Relaxed structures from a DFT study of Ru at the Σ5 (210)[001] symmetric tilt grain boundary in bcc Mo

They can include metastable forms and reference structures, such as a clean host or a free molecule. Learned potentials proposed many of the starting structures, and made any amorphous part.

A slab (Mo145Ru), relaxed in r2SCAN with the first 21 atoms held:
146
Lattice="12.6031 0 0 0 7.0453 0 0 0 38.36" pbc="T T F"
Mo 2.376 6.385 17.696
Mo 5.518 6.445 17.735
Mo 8.611 6.407 17.716
Mo 11.773 6.369 17.674
Mo 0.765 4.234 18.107
Mo 3.894 4.19 18.112
Mo 7.087 4.167 18.13
Mo 10.257 4.192 18.113
Mo 11.947 1.785 18.876
Mo 1.913 1.766 19.008
Mo 9.458 1.677 19.153
Mo 4.397 1.759 19.28
Mo 6.964 1.787 19.431
Mo 2.398 4.194 20.187
Mo 5.528 4.236 20.19
Mo 8.638 4.195 20.188
Mo 11.805 4.174 20.171
Mo 0.776 6.447 20.563
Mo 3.915 6.391 20.597
Mo 7.118 6.372 20.633
Mo 10.282 6.41 20.575
Mo 5.481 4.863 6.501
Mo 8.651 4.861 6.497
Mo 0.768 2.692 7.138
Mo 3.972 2.865 7.113
Mo 7.067 2.87 7.06
Mo 10.162 2.868 7.109
Mo 2.329 0.792 7.702
Mo 5.486 0.787 7.721
Mo 8.65 0.786 7.717
Mo 11.809 0.794 7.699
Mo 7.067 5.638 8.32
Mo 3.933 5.657 8.335
Mo 10.203 5.659 8.33
Mo 0.767 5.75 8.42
Mo 2.341 3.553 9.048
Mo 11.796 3.554 9.044
Mo 5.494 3.53 9.12
Mo 8.642 3.53 9.116
Mo 0.767 1.428 9.794
Mo 3.904 1.416 9.778
Mo 7.067 1.398 9.782
Mo 10.232 1.417 9.771
Mo 2.331 6.349 10.459
Mo 5.479 6.35 10.503
Mo 8.656 6.35 10.497
Mo 11.806 6.35 10.455
Mo 0.767 4.24 11.176
Mo 3.912 4.248 11.189
Mo 10.224 4.249 11.18
Mo 7.067 4.25 11.216
Mo 2.347 2.129 11.891
Mo 5.497 2.128 11.915
Mo 8.637 2.128 11.91
Mo 11.792 2.128 11.886
Mo 0.77 0.018 12.575
Mo 3.926 0.021 12.603
Mo 7.065 0.027 12.628
Mo 10.208 0.02 12.59
Mo 2.347 4.964 13.306
Mo 5.496 4.954 13.329
Mo 8.637 4.955 13.322
Mo 11.793 4.964 13.296
Mo 0.768 2.857 13.96
Mo 3.921 2.855 13.998
Mo 7.067 2.85 14.026
Mo 10.214 2.857 13.978
Mo 2.351 0.713 14.714
Mo 5.496 0.711 14.736
Mo 8.633 0.708 14.724
Mo 11.792 0.712 14.699
Mo 0.769 5.675 15.411
Mo 3.923 5.681 15.441
Mo 10.214 5.675 15.427
Mo 7.065 5.685 15.47
Mo 5.486 3.545 16.111
Mo 8.659 3.547 16.103
Mo 2.324 3.555 16.086
Mo 11.808 3.551 16.072
Mo 0.764 1.407 16.666
Mo 10.239 1.411 16.7
Mo 3.874 1.421 16.77
Mo 7.082 1.432 16.865
Mo 11.807 1.436 21.447
Mo 2.417 1.423 21.526
Mo 5.529 1.409 21.634
Mo 8.656 1.414 21.607
Mo 0.802 3.544 22.183
Mo 7.088 3.549 22.225
Mo 3.967 3.556 22.211
Mo 10.235 3.551 22.194
Mo 11.83 5.686 22.838
Mo 2.368 5.682 22.861
Mo 5.521 5.676 22.889
Mo 8.681 5.677 22.879
Mo 0.795 0.711 23.564
Mo 3.939 0.712 23.58
Mo 7.102 0.713 23.601
Mo 10.264 0.71 23.567
Mo 2.369 2.858 24.3
Mo 5.522 2.863 24.342
Mo 8.68 2.859 24.327
Mo 11.83 2.856 24.282
Mo 0.795 4.952 24.966
Mo 3.942 4.963 24.99
Mo 7.101 4.961 24.99
Mo 10.258 4.959 24.979
Mo 2.362 0.03 25.699
Mo 5.52 0.024 25.722
Mo 8.684 0.023 25.715
Mo 11.833 0.03 25.685
Mo 0.797 2.134 26.395
Mo 3.949 2.125 26.393
Mo 7.101 2.13 26.412
Mo 10.251 2.125 26.386
Mo 2.369 4.259 27.108
Mo 5.528 4.253 27.127
Mo 8.674 4.252 27.121
Mo 11.829 4.257 27.101
Mo 0.797 6.349 27.779
Mo 7.101 6.344 27.824
Mo 10.245 6.349 27.819
Mo 3.955 6.351 27.826
Mo 2.397 1.413 28.521
Mo 5.536 1.422 28.535
Mo 8.666 1.421 28.53
Mo 11.802 1.412 28.516
Mo 0.798 3.526 29.206
Mo 3.947 3.517 29.195
Mo 10.252 3.516 29.19
Mo 7.1 3.561 29.246
Mo 2.378 5.654 29.993
Mo 5.528 5.7 29.957
Mo 8.673 5.699 29.953
Mo 11.821 5.653 29.989
Ru 0.796 0.791 30.459
Mo 7.1 0.746 30.569
Mo 3.94 0.813 30.581
Mo 10.259 0.812 30.575
Mo 5.458 2.866 31.185
Mo 8.743 2.865 31.183
Mo 2.335 2.915 31.32
Mo 11.864 2.912 31.317
Mo 3.91 4.86 31.803
Mo 10.29 4.861 31.798
Mo 0.796 4.806 31.858

A slab (Mo145Ru), relaxed in r2SCAN with the first 21 atoms held:
146
Lattice="12.6031 0 0 0 7.0453 0 0 0 38.36" pbc="T T F"
Mo 2.376 6.385 17.696
Mo 5.518 6.445 17.735
Mo 8.611 6.407 17.716
Mo 11.773 6.369 17.674
Mo 0.765 4.234 18.107
Mo 3.894 4.19 18.112
Mo 7.087 4.167 18.13
Mo 10.257 4.192 18.113
Mo 11.947 1.785 18.876
Mo 1.913 1.766 19.008
Mo 9.458 1.677 19.153
Mo 4.397 1.759 19.28
Mo 6.964 1.787 19.431
Mo 2.398 4.194 20.187
Mo 5.528 4.236 20.19
Mo 8.638 4.195 20.188
Mo 11.805 4.174 20.171
Mo 0.776 6.447 20.563
Mo 3.915 6.391 20.597
Mo 7.118 6.372 20.633
Mo 10.282 6.41 20.575
Mo 8.634 4.853 6.519
Mo 7.101 2.841 7.117
Mo 10.176 2.847 7.116
Mo 0.751 2.719 7.159
Mo 3.941 2.711 7.163
Mo 2.345 0.805 7.708
Mo 5.485 0.765 7.741
Mo 8.643 0.831 7.696
Mo 11.802 0.767 7.726
Mo 7.089 5.633 8.333
Mo 10.192 5.639 8.326
Mo 0.747 5.738 8.409
Mo 3.937 5.735 8.419
Mo 2.343 3.549 9.034
Mo 11.802 3.562 9.047
Mo 8.642 3.533 9.123
Mo 5.486 3.56 9.063
Mo 0.775 1.423 9.799
Mo 3.912 1.422 9.812
Mo 7.055 1.411 9.791
Mo 10.227 1.413 9.779
Mo 2.344 6.351 10.447
Mo 5.483 6.35 10.492
Mo 8.64 6.351 10.464
Mo 11.804 6.353 10.473
Mo 0.771 4.239 11.174
Mo 3.915 4.238 11.191
Mo 7.059 4.245 11.207
Mo 10.223 4.248 11.189
Mo 2.346 2.127 11.898
Mo 5.495 2.135 11.907
Mo 8.639 2.124 11.913
Mo 11.79 2.136 11.888
Mo 0.768 0.015 12.582
Mo 3.926 0.016 12.604
Mo 7.064 0.021 12.627
Mo 10.21 0.02 12.597
Mo 2.346 4.969 13.298
Mo 5.495 4.956 13.328
Mo 8.638 4.963 13.309
Mo 11.792 4.964 13.298
Mo 0.766 2.858 13.964
Mo 3.921 2.852 14.002
Mo 7.066 2.853 14.026
Mo 10.214 2.857 13.983
Mo 2.35 0.715 14.718
Mo 5.496 0.714 14.735
Mo 8.632 0.709 14.724
Mo 11.791 0.714 14.693
Mo 0.768 5.675 15.416
Mo 3.923 5.682 15.441
Mo 10.214 5.676 15.432
Mo 7.065 5.687 15.474
Mo 5.486 3.545 16.111
Mo 11.807 3.549 16.069
Mo 2.324 3.557 16.082
Mo 8.657 3.55 16.095
Mo 0.763 1.406 16.671
Mo 10.237 1.412 16.703
Mo 3.874 1.421 16.771
Mo 7.081 1.435 16.866
Mo 11.808 1.435 21.448
Mo 2.417 1.423 21.527
Mo 5.528 1.408 21.633
Mo 8.655 1.414 21.606
Mo 0.803 3.544 22.18
Mo 7.088 3.55 22.225
Mo 10.235 3.549 22.192
Mo 3.967 3.554 22.209
Mo 11.828 5.687 22.839
Mo 2.368 5.683 22.862
Mo 5.522 5.677 22.89
Mo 8.679 5.678 22.879
Mo 0.794 0.713 23.559
Mo 3.939 0.714 23.583
Mo 7.102 0.716 23.604
Mo 10.262 0.711 23.569
Mo 2.371 2.859 24.301
Mo 5.523 2.865 24.34
Mo 8.679 2.861 24.326
Mo 11.827 2.857 24.283
Mo 0.795 4.953 24.965
Mo 3.942 4.963 24.983
Mo 7.101 4.962 24.995
Mo 10.257 4.958 24.972
Mo 2.367 0.034 25.7
Mo 5.521 0.034 25.724
Mo 8.683 0.033 25.716
Mo 11.828 0.034 25.686
Mo 0.796 2.132 26.389
Mo 3.942 2.131 26.4
Mo 7.101 2.136 26.416
Mo 10.256 2.131 26.393
Mo 2.37 4.26 27.105
Mo 5.526 4.264 27.126
Mo 8.675 4.263 27.12
Mo 11.827 4.258 27.098
Mo 0.796 6.348 27.795
Mo 3.94 6.353 27.811
Mo 7.101 6.356 27.82
Mo 10.259 6.352 27.803
Mo 2.37 1.421 28.541
Mo 8.673 1.429 28.546
Mo 11.828 1.42 28.536
Mo 5.528 1.43 28.551
Mo 0.798 3.538 29.192
Mo 3.95 3.534 29.195
Mo 7.1 3.542 29.22
Mo 10.249 3.533 29.19
Mo 2.374 5.669 29.979
Mo 5.5 5.714 29.961
Mo 8.699 5.713 29.958
Mo 11.824 5.668 29.976
Mo 7.1 0.742 30.618
Mo 0.798 0.78 30.583
Mo 3.944 0.77 30.607
Mo 10.255 0.77 30.602
Mo 5.498 2.872 31.248
Mo 8.703 2.871 31.246
Mo 2.374 2.905 31.281
Mo 11.823 2.903 31.278
Mo 0.796 4.828 31.845
Mo 3.99 4.844 31.834
Ru 7.101 4.828 31.755
Mo 10.21 4.844 31.83

A slab (Mo145Ru), relaxed in r2SCAN with the first 21 atoms held:
146
Lattice="12.6031 0 0 0 7.0453 0 0 0 38.36" pbc="T T F"
Mo 2.376 6.385 17.696
Mo 5.518 6.445 17.735
Mo 8.611 6.407 17.716
Mo 11.773 6.369 17.674
Mo 0.765 4.234 18.107
Mo 3.894 4.19 18.112
Mo 7.087 4.167 18.13
Mo 10.257 4.192 18.113
Mo 11.947 1.785 18.876
Mo 1.913 1.766 19.008
Mo 9.458 1.677 19.153
Mo 4.397 1.759 19.28
Mo 6.964 1.787 19.431
Mo 2.398 4.194 20.187
Mo 5.528 4.236 20.19
Mo 8.638 4.195 20.188
Mo 11.805 4.174 20.171
Mo 0.776 6.447 20.563
Mo 3.915 6.391 20.597
Mo 7.118 6.372 20.633
Mo 10.282 6.41 20.575
Mo 5.481 4.863 6.501
Mo 8.65 4.861 6.497
Mo 0.767 2.693 7.139
Mo 3.972 2.865 7.113
Mo 7.067 2.87 7.06
Mo 10.162 2.868 7.109
Mo 2.328 0.792 7.703
Mo 5.486 0.787 7.721
Mo 8.65 0.786 7.717
Mo 11.809 0.793 7.7
Mo 7.067 5.638 8.32
Mo 3.933 5.657 8.335
Mo 10.202 5.659 8.33
Mo 0.767 5.75 8.42
Mo 2.341 3.553 9.048
Mo 11.796 3.554 9.044
Mo 5.493 3.53 9.12
Mo 8.641 3.53 9.116
Mo 0.767 1.428 9.794
Mo 3.904 1.416 9.778
Mo 7.067 1.398 9.782
Mo 10.232 1.417 9.771
Mo 2.331 6.349 10.46
Mo 5.479 6.35 10.503
Mo 8.655 6.35 10.498
Mo 11.806 6.35 10.455
Mo 0.767 4.24 11.177
Mo 3.911 4.248 11.189
Mo 10.224 4.249 11.18
Mo 7.066 4.25 11.216
Mo 2.346 2.128 11.891
Mo 5.497 2.129 11.915
Mo 8.636 2.128 11.91
Mo 11.791 2.127 11.886
Mo 0.77 0.018 12.575
Mo 3.926 0.021 12.604
Mo 7.065 0.027 12.629
Mo 10.208 0.02 12.59
Mo 2.346 4.964 13.306
Mo 5.496 4.954 13.329
Mo 8.637 4.955 13.322
Mo 11.792 4.964 13.296
Mo 0.768 2.857 13.96
Mo 3.92 2.855 13.999
Mo 7.066 2.85 14.027
Mo 10.214 2.857 13.978
Mo 2.351 0.713 14.714
Mo 5.495 0.711 14.736
Mo 8.633 0.708 14.724
Mo 11.792 0.712 14.699
Mo 0.769 5.675 15.411
Mo 3.923 5.681 15.441
Mo 10.214 5.675 15.427
Mo 7.065 5.685 15.47
Mo 5.485 3.545 16.111
Mo 8.659 3.546 16.103
Mo 2.324 3.555 16.086
Mo 11.808 3.551 16.071
Mo 0.764 1.406 16.667
Mo 10.239 1.411 16.7
Mo 3.874 1.421 16.77
Mo 7.082 1.432 16.866
Mo 11.807 1.435 21.445
Mo 2.417 1.422 21.524
Mo 5.529 1.409 21.632
Mo 8.655 1.414 21.605
Mo 0.802 3.542 22.179
Mo 7.088 3.548 22.226
Mo 3.966 3.556 22.212
Mo 10.235 3.551 22.195
Mo 11.83 5.687 22.836
Mo 2.367 5.682 22.86
Mo 5.521 5.676 22.888
Mo 8.681 5.677 22.877
Mo 0.795 0.713 23.566
Mo 3.939 0.712 23.58
Mo 7.102 0.713 23.605
Mo 10.264 0.71 23.567
Mo 2.369 2.856 24.297
Mo 5.522 2.862 24.34
Mo 8.68 2.858 24.326
Mo 11.828 2.854 24.279
Mo 0.795 4.949 24.959
Mo 3.942 4.965 24.991
Mo 7.101 4.96 24.993
Mo 10.257 4.96 24.98
Mo 2.363 0.028 25.695
Mo 5.521 0.026 25.721
Mo 8.682 0.024 25.713
Mo 11.832 0.028 25.681
Mo 0.796 2.14 26.395
Mo 3.944 2.123 26.398
Mo 7.101 2.132 26.416
Mo 10.255 2.122 26.391
Mo 2.369 4.256 27.102
Mo 5.528 4.255 27.126
Mo 8.673 4.254 27.12
Mo 11.828 4.254 27.094
Mo 0.796 6.347 27.778
Mo 7.1 6.344 27.819
Mo 3.962 6.353 27.828
Mo 10.237 6.351 27.82
Mo 2.373 1.413 28.532
Mo 5.537 1.421 28.535
Mo 8.664 1.42 28.53
Mo 11.825 1.412 28.527
Mo 0.798 3.541 29.207
Mo 3.947 3.523 29.192
Mo 10.251 3.523 29.186
Mo 7.1 3.571 29.252
Mo 11.795 5.685 29.947
Mo 2.404 5.687 29.951
Mo 5.524 5.684 29.972
Mo 8.675 5.684 29.968
Mo 0.797 0.749 30.575
Mo 3.964 0.806 30.621
Mo 7.099 0.763 30.567
Mo 10.234 0.806 30.615
Mo 2.373 2.84 31.248
Mo 11.824 2.837 31.245
Mo 5.468 2.875 31.2
Mo 8.731 2.875 31.197
Ru 0.795 4.783 31.744
Mo 3.876 4.866 31.79
Mo 10.323 4.867 31.786
